Relaxed structures from a DFT study of the bcc W(110) / about 10 Å of melt-quenched Ti3SiN4 / bcc W(110) junction

They can include metastable forms and reference structures, such as a clean host or a free molecule. Learned potentials proposed many of the starting structures, and made any amorphous part.

One of the parted halves (N6Si2Ti3W60), relaxed in r2SCAN with the first 24 atoms held:
71
Lattice="8.9633 0 0 -4.4816 9.507 0 0 0 43" pbc="T T F"
W 2.241 0 6.5
W 6.722 0 6.5
W 0 1.584 6.5
W 4.482 1.584 6.5
W 2.241 3.169 6.5
W 6.722 3.169 6.5
W 0 4.753 6.5
W 4.482 4.753 6.5
W -2.241 6.338 6.5
W 2.241 6.338 6.5
W 0 7.922 6.5
W 4.482 7.922 6.5
W 0 0 8.741
W 4.482 0 8.741
W 2.241 1.584 8.741
W 6.722 1.584 8.741
W 0 3.169 8.741
W 4.482 3.169 8.741
W -2.241 4.753 8.741
W 2.241 4.753 8.741
W 0 6.338 8.741
W 4.482 6.338 8.741
W -2.241 7.922 8.741
W 2.241 7.922 8.741
W 6.727 0 10.989
W 0 1.585 10.988
W 4.487 1.586 10.995
W 2.238 3.166 10.965
W 6.727 3.172 10.98
W 0 4.754 10.993
W 4.481 4.759 10.985
W -2.243 6.338 10.976
W 2.241 6.339 10.98
W -0.002 7.921 10.988
W 4.483 7.927 10.995
W -2.241 9.504 10.993
W 4.475 0.001 13.236
W 2.239 1.607 13.214
W 6.74 1.554 13.227
W 0.006 3.172 13.236
W 4.478 3.166 13.183
W 2.251 4.784 13.187
W 6.715 4.755 13.233
W -0.022 6.316 13.218
W 4.517 6.337 13.236
W -2.224 7.91 13.224
W 2.237 7.911 13.216
W -4.463 9.505 13.272
W 6.653 3.107 15.33
W 2.312 3.281 15.339
W 2.208 6.299 15.333
W 2.36 0.005 15.412
W 2.181 9.484 15.407
W 4.477 1.615 15.51
W -0.027 4.665 15.521
W 0.116 7.845 15.49
W 4.401 8.006 15.457
W 0.136 1.644 15.637
W 4.548 4.781 15.568
W -2.203 6.382 15.563
N -2.849 7.976 16.654
N 8.22 0.006 16.875
N -0.812 3.137 16.857
N 5.294 5.504 17.143
N 3.268 0.619 17.263
Si 2.201 2.073 17.435
Ti 6.796 4.489 17.509
Ti 6.987 1.433 17.637
Si 0.332 9.312 17.578
Ti -3.492 9.356 17.719
N 5.755 0.659 18.694

One of the parted halves (N30Si7Ti24W60), relaxed in r2SCAN with the first 24 atoms held:
121
Lattice="8.9633 0 0 -4.4816 9.507 0 0 0 43" pbc="T T F"
W 3.818 0.172 33.867
W 8.3 0.172 33.867
W 1.578 1.756 33.867
W 6.059 1.756 33.867
W -0.663 3.341 33.867
W 3.818 3.341 33.867
W 1.578 4.925 33.867
W 6.059 4.925 33.867
W -0.663 6.51 33.867
W 3.818 6.51 33.867
W -2.904 8.094 33.867
W 1.578 8.094 33.867
W 1.578 0.172 36.108
W 6.059 0.172 36.108
W -0.663 1.756 36.108
W 3.818 1.756 36.108
W 1.578 3.341 36.108
W 6.059 3.341 36.108
W -0.663 4.925 36.108
W 3.818 4.925 36.108
W -2.904 6.51 36.108
W 1.578 6.51 36.108
W -0.663 8.094 36.108
W 3.818 8.094 36.108
N 3.249 4.381 17.456
Ti 1.341 4.756 17.691
Si -0.703 6.755 17.774
Si 1.568 7.605 17.916
Ti 3.525 5.981 18.565
N -0.332 5.241 18.694
Si 3.313 3.297 18.796
N 1.552 3.152 19.047
N 3.955 1.783 19.312
N 4.547 7.417 19.65
N 6.747 3.17 19.67
Ti -0.499 9.243 19.718
Ti -0.249 3.596 19.799
N 3.973 4.513 19.942
Ti -2.494 7.378 19.892
Ti 2.911 8.367 19.898
Ti 0.694 6.421 20.031
N -2.42 9.362 20.264
Ti 2.075 1.732 20.543
Ti 5.731 1.665 20.53
Si 5.617 4.191 20.459
N -0.618 7.541 21.004
N 0.206 1.999 21.142
N 6.154 5.657 21.14
N 7.012 0.312 21.188
N 2.337 7.019 21.181
N 0.44 4.789 21.28
Ti 2.5 4.939 21.414
N 4.276 0.487 21.695
Ti 4.568 7.006 21.849
N 5.372 3.133 21.866
Si 8.412 0.784 22.102
Ti -1.086 5.941 22.132
Ti 1.101 8.479 22.081
N 2.489 3.024 22.249
Ti -1.944 8.689 22.208
N -4.167 8.855 22.642
Ti 0.442 3.285 22.693
Ti 4.073 2.061 22.829
N 3.699 5.616 23.038
Ti 5.627 4.748 23.117
N -2.559 6.894 23.355
N 8.04 1.734 23.497
N -1.137 4.622 23.623
N 1.671 8.558 23.937
Ti 2.725 4.235 24.111
Ti 2.754 6.896 24.592
Ti -3.501 8.176 24.598
N 1.194 2.914 24.7
Ti 7.412 0.371 24.75
N 3.961 1.659 24.833
Ti -1.224 6.306 24.827
Si 2.126 1.389 24.866
Ti -1.077 3.176 24.927
Ti -0.02 9.047 24.862
Si 4.816 3.323 25.11
N 2.099 5.271 25.662
N 4.48 6.72 25.703
N -1.973 8.009 25.831
N 0.035 0.097 25.854
N 6.754 1.733 25.978
W 1.466 3.43 26.765
W 3.831 5.009 26.916
W 1.67 0.105 27.092
W 3.725 1.762 27.082
W -2.898 6.537 27.115
W 1.467 6.485 27.138
W 3.665 8.085 27.103
W 5.96 0.222 27.222
W -0.58 1.604 27.243
W 6.076 3.299 27.196
W -0.762 4.868 27.233
W -0.579 8.033 27.301
W 1.588 1.777 29.344
W 3.787 3.355 29.312
W 1.591 4.923 29.339
W 3.802 6.497 29.348
W 3.798 0.199 29.407
W 8.309 0.161 29.412
W 6.052 1.752 29.413
W -0.646 3.34 29.395
W 6.019 4.927 29.407
W -0.68 6.497 29.437
W -2.934 8.078 29.37
W 1.582 8.091 29.427
W 1.579 0.177 31.619
W 6.057 0.167 31.633
W -0.661 1.755 31.627
W 3.819 1.764 31.613
W 1.587 3.342 31.61
W 6.053 3.346 31.62
W -0.655 4.915 31.63
W 3.805 4.92 31.616
W -2.912 6.504 31.622
W 1.579 6.5 31.616
W -0.672 8.094 31.629
W 3.827 8.082 31.635
